Relaxed structures from a DFT study of these cases:
- dicarbonyl(cyclopentadienyl)(ethyl)ruthenium adsorbed on amorphous HfO2 with 6.7 OH per nm²
- the reaction O-H* + RuCpEt(CO)2 → O-RuEt(CO)2* + CpH (RuCpEt(CO)2 = dicarbonyl(cyclopentadienyl)(ethyl)ruthenium) on amorphous HfO2 with 6.7 OH per nm²
- the reaction O-H* + RuCpEt(CO)2 → O-Ru(C5H5)(CO)2* + C2H6 (RuCpEt(CO)2 = dicarbonyl(cyclopentadienyl)(ethyl)ruthenium) on amorphous HfO2 with 6.7 OH per nm²
- the reaction RuCpEt(CO)2 → Ru(C5H5)(CO)2* + Et* (RuCpEt(CO)2 = dicarbonyl(cyclopentadienyl)(ethyl)ruthenium) on amorphous HfO2 with 6.7 OH per nm²

They can include metastable forms and reference structures, such as a clean host or a free molecule. Learned potentials proposed many of the starting structures, and made any amorphous part.

A slab (C4H18Hf28O65Ru), relaxed in r2SCAN+rVV10 with the first 49 atoms held:
116
Lattice="11.0452 0 0 -0.3012 10.8186 0 0 0 35" pbc="T T F"
H 3.936 6.808 6
O 4.146 7.474 6.655
H 0.503 1.544 7.021
H 2.618 3.776 7.006
O 1.034 0.885 7.479
O 1.971 3.436 7.627
H 6.892 8.544 7.691
O 1.544 9.102 7.87
O 9.528 8.735 8.066
Hf 3.057 7.979 8.209
H 4.377 10.627 8.22
O 2.018 6.307 8.3
O 4.565 9.685 8.312
O 6.901 8.256 8.61
Hf -0.088 9.996 8.558
O 10.165 4.413 8.75
Hf 2.333 1.742 8.914
O 4.261 1.958 8.916
Hf 1.026 4.792 8.981
H 6.879 6.044 8.958
O 9.872 0.572 9.287
O 6.962 5.309 9.578
O 7.57 2.533 9.751
Hf 8.725 8.243 9.782
O 1.72 0.124 9.932
Hf 5.617 9.168 10.042
O 1.548 3.061 10.13
Hf 8.717 4.309 10.109
O 3.958 7.954 10.117
Hf 5.618 2.347 10.356
O 9.403 6.454 10.39
O 10.53 9.066 10.431
O 5.564 0.263 10.567
Hf 8.797 1.012 10.78
O 7.66 9.826 10.836
O 0.983 5.385 10.872
O 5.046 4.194 10.951
O 6.887 7.56 10.973
O 9.74 2.813 11.216
Hf 6.206 5.764 11.69
O 1.466 8.172 11.661
Hf 0.732 10.249 11.7
Hf -0.152 6.857 11.828
Hf 0.517 3.438 11.92
O 7.726 4.499 11.956
O 4.279 2.08 12.061
O 6.846 1.814 12.203
Hf 3.387 7.977 12.179
O 5.192 9.052 12.168
O 9.955 0.158 12.265
O 0.98 1.477 12.34
O 4.179 6.114 12.336
O 2.794 10.172 12.543
Hf 5.152 0.301 12.64
O 10.297 5.041 12.599
Hf 7.395 8.709 12.737
Hf 4.033 3.994 12.789
O 9.417 8.091 12.789
O 2.085 3.887 13.148
O 6.756 6.89 13.468
O 6.693 10.461 13.486
Hf 7.482 3.131 13.61
O 5.786 4.276 13.622
O 0.457 9.902 13.733
O 0.401 6.869 13.925
Hf 10.786 1.059 13.988
O -0.075 3.157 14.221
O 3.024 8.105 14.244
O 8.865 1.733 14.256
O 4.422 0.156 14.521
Hf 10.222 5.16 14.584
O 8.28 4.708 14.801
Hf 10.169 8.601 14.753
O 7.967 8.777 14.821
Hf 2.264 10.088 14.759
H 5.809 4.908 14.929
O 3.21 5.188 15.005
Hf 7.916 0.141 15.137
O 1.566 1.222 15.069
O 6.571 1.879 15.086
Hf 1.847 3.307 15.134
O 3.891 2.855 15.207
Hf 7.411 6.726 15.362
Hf 1.944 6.795 15.373
O 9.636 10.526 15.397
O 9.45 6.852 15.621
O 0.748 5.053 15.826
O 5.879 5.341 15.865
O 1.006 8.6 15.874
Hf 4.947 1.333 16.113
Hf 4.196 4.547 16.733
O 3.119 10.682 16.705
O 6.238 10.699 16.683
O 6.435 7.813 16.776
H 6.145 9.75 16.92
H 5.622 7.417 17.103
H 7.58 3.36 17.213
O 2.331 3.558 17.219
O 3.085 6.437 17.164
O 5.024 2.777 17.53
H 2.523 10.741 17.456
H 1.652 4.143 17.575
H 9.209 5.208 17.704
H 7.564 5.766 18.044
H 2.961 6.823 18.034
C 7.857 3.617 18.241
C 8.333 5.048 18.347
H 8.627 2.928 18.589
O 5.001 5.045 18.635
H 5.191 5.889 19.047
Ru 6.046 3.297 19.237
H 8.634 5.312 19.363
C 6.644 1.632 19.7
O 7.03 0.59 20.002
C 6.759 3.922 20.814
O 7.196 4.315 21.806

A slab (C7H18Hf28O65Ru), relaxed in r2SCAN+rVV10 with the first 49 atoms held:
119
Lattice="11.0452 0 0 -0.3012 10.8186 0 0 0 35" pbc="T T F"
H 3.936 6.808 6
O 4.146 7.474 6.655
H 0.503 1.544 7.021
H 2.618 3.776 7.006
O 1.034 0.885 7.479
O 1.971 3.436 7.627
H 6.892 8.544 7.691
O 1.544 9.102 7.87
O 9.528 8.735 8.066
Hf 3.057 7.979 8.209
H 4.377 10.627 8.22
O 2.018 6.307 8.3
O 4.565 9.685 8.312
O 6.901 8.256 8.61
Hf -0.088 9.996 8.558
O 10.165 4.413 8.75
Hf 2.333 1.742 8.914
O 4.261 1.958 8.916
Hf 1.026 4.792 8.981
H 6.879 6.044 8.958
O 9.872 0.572 9.287
O 6.962 5.309 9.578
O 7.57 2.533 9.751
Hf 8.725 8.243 9.782
O 1.72 0.124 9.932
Hf 5.617 9.168 10.042
O 1.548 3.061 10.13
Hf 8.717 4.309 10.109
O 3.958 7.954 10.117
Hf 5.618 2.347 10.356
O 9.403 6.454 10.39
O 10.53 9.066 10.431
O 5.564 0.263 10.567
Hf 8.797 1.012 10.78
O 7.66 9.826 10.836
O 0.983 5.385 10.872
O 5.046 4.194 10.951
O 6.887 7.56 10.973
O 9.74 2.813 11.216
Hf 6.206 5.764 11.69
O 1.466 8.172 11.661
Hf 0.732 10.249 11.7
Hf -0.152 6.857 11.828
Hf 0.517 3.438 11.92
O 7.726 4.499 11.956
O 4.279 2.08 12.061
O 6.846 1.814 12.203
Hf 3.387 7.977 12.179
O 5.192 9.052 12.168
O 9.971 0.175 12.259
O 4.18 6.121 12.35
O 1.001 1.492 12.352
O 2.79 10.188 12.548
Hf 5.142 0.294 12.636
O 10.285 5.042 12.592
Hf 7.385 8.696 12.739
Hf 4.043 3.96 12.821
O 9.412 8.104 12.794
O 2.075 3.999 13.158
O 6.751 6.89 13.469
O 6.703 10.468 13.462
Hf 7.49 3.144 13.58
O 5.808 4.297 13.616
O 0.454 9.917 13.734
O 0.388 6.877 13.915
Hf 10.79 1.07 13.993
O -0.058 3.161 14.205
O 3.012 8.123 14.245
O 8.867 1.746 14.268
O 4.463 0.09 14.535
Hf 10.236 5.156 14.576
O 8.296 4.697 14.834
Hf 10.158 8.614 14.752
O 7.938 8.771 14.837
Hf 2.261 10.099 14.767
O 3.865 2.8 14.922
H 5.8 4.896 14.968
Hf 7.895 0.144 15.117
O 1.547 1.234 15.096
O 6.574 1.902 15.065
Hf 1.88 3.327 15.12
O 3.242 5.248 15.13
Hf 7.444 6.711 15.376
Hf 1.915 6.813 15.358
O 9.615 10.532 15.401
O 9.479 6.848 15.617
O 0.752 5.037 15.814
O 5.893 5.352 15.881
O 0.993 8.635 15.866
Hf 4.89 1.451 16.013
H 8.015 3.376 16.73
O 3.099 10.801 16.712
O 6.217 10.751 16.668
Hf 4.204 4.814 16.907
O 6.747 7.628 17.017
H 6.082 9.835 16.967
O 2.421 3.582 17.208
O 2.813 6.54 17.241
H 2.751 0.158 17.4
O 5.023 2.955 17.416
H 1.7 4.145 17.519
H 6.163 7.113 17.592
C 8.101 3.258 17.802
H 2.774 7.148 17.98
H 8.706 1.124 18.056
C 8.436 2.074 18.492
H 7.488 5.285 18.54
O 4.975 5.667 18.562
C 7.801 4.276 18.758
Ru 6.28 2.613 19.064
H 4.587 6.359 19.098
C 5.682 0.882 19.409
O 5.109 10.624 19.706
C 8.319 2.335 19.899
C 7.949 3.703 20.053
C 5.002 3.285 20.237
H 8.53 1.637 20.694
O 4.271 3.696 21.019
H 7.794 4.211 20.992

A slab (C9H24Hf28O65Ru), relaxed in r2SCAN+rVV10 with the first 49 atoms held:
127
Lattice="11.0452 0 0 -0.3012 10.8186 0 0 0 35" pbc="T T F"
H 3.936 6.808 6
O 4.147 7.473 6.655
H 0.503 1.544 7.021
H 2.618 3.776 7.005
O 1.034 0.885 7.479
O 1.971 3.436 7.627
H 6.892 8.544 7.691
O 1.544 9.102 7.869
O 9.528 8.735 8.066
Hf 3.057 7.979 8.209
H 4.377 10.627 8.22
O 2.018 6.307 8.3
O 4.565 9.685 8.311
O 6.901 8.257 8.61
Hf -0.088 9.996 8.559
O 10.165 4.413 8.75
Hf 2.333 1.742 8.914
O 4.261 1.958 8.916
Hf 1.026 4.792 8.981
H 6.879 6.044 8.958
O 9.872 0.572 9.287
O 6.962 5.309 9.578
O 7.571 2.533 9.751
Hf 8.725 8.243 9.782
O 1.72 0.124 9.932
Hf 5.617 9.168 10.042
O 1.548 3.061 10.13
Hf 8.717 4.309 10.109
O 3.958 7.954 10.117
Hf 5.618 2.347 10.356
O 9.403 6.454 10.389
O 10.53 9.066 10.431
O 5.564 0.263 10.567
Hf 8.797 1.012 10.78
O 7.66 9.826 10.836
O 0.983 5.385 10.872
O 5.046 4.194 10.951
O 6.887 7.56 10.973
O 9.74 2.813 11.216
Hf 6.206 5.764 11.69
O 1.466 8.172 11.661
Hf 0.733 10.249 11.7
Hf -0.152 6.857 11.828
Hf 0.517 3.438 11.92
O 7.726 4.499 11.956
O 4.279 2.079 12.061
O 6.846 1.814 12.203
Hf 3.387 7.977 12.179
O 5.192 9.052 12.168
O 9.976 0.158 12.244
O 0.99 1.483 12.34
O 4.178 6.114 12.333
O 2.8 10.171 12.547
Hf 5.168 0.301 12.634
O 10.294 5.038 12.593
Hf 4.026 3.999 12.766
O 9.405 8.098 12.783
Hf 7.38 8.704 12.754
O 2.086 3.881 13.165
O 6.756 6.878 13.483
O 6.686 10.462 13.512
Hf 7.482 3.129 13.61
O 5.769 4.248 13.613
O 0.459 9.904 13.723
O 0.393 6.867 13.915
Hf 10.786 1.062 13.978
O 8.854 1.712 14.211
O -0.08 3.154 14.226
O 3.012 8.109 14.247
O 4.416 0.17 14.519
Hf 10.212 5.153 14.578
Hf 10.153 8.597 14.734
O 8.282 4.679 14.82
O 7.948 8.773 14.84
Hf 2.248 10.085 14.751
H 5.797 4.868 14.927
O 3.188 5.209 15.028
O 1.559 1.229 15.078
O 6.564 1.884 15.104
Hf 7.924 0.147 15.172
Hf 1.848 3.324 15.158
O 3.883 2.862 15.292
Hf 7.399 6.717 15.402
Hf 1.913 6.809 15.376
O 9.642 10.512 15.365
O 9.451 6.85 15.594
O 0.726 5.041 15.834
O 5.873 5.306 15.852
O 0.987 8.622 15.863
Hf 4.925 1.328 16.075
O 3.097 10.693 16.708
O 6.173 10.654 16.67
Hf 4.171 4.676 16.791
O 6.429 7.803 16.805
H 6.057 9.692 16.85
O 8.772 1.521 17.112
O 2.922 6.444 17.187
O 2.352 3.572 17.256
H 5.878 7.291 17.415
H 2.462 10.782 17.424
O 5.085 2.822 17.604
H 1.687 4.163 17.631
O 8.113 5.667 17.75
C 8.547 2.197 18.02
H 3.149 6.924 17.986
H 5.88 2.94 18.14
C 8.131 4.731 18.42
H 10.638 4.079 18.503
O 4.89 5.553 18.493
H 0.055 1.648 18.942
H 5.68 5.202 18.908
Ru 8.237 3.235 19.498
C 10.372 3.631 19.462
C 0.175 2.401 19.724
H 1.238 2.669 19.742
H 6.152 1.173 20.094
H 10.521 4.396 20.227
H 5.419 3.722 20.492
C 6.73 1.924 20.61
H 10.983 1.927 20.679
C 6.348 3.272 20.812
H 8.579 0.808 21.216
C 8.023 1.732 21.195
C 7.407 3.926 21.523
C 8.424 2.969 21.767
H 7.417 4.958 21.835
H 9.362 3.159 22.264
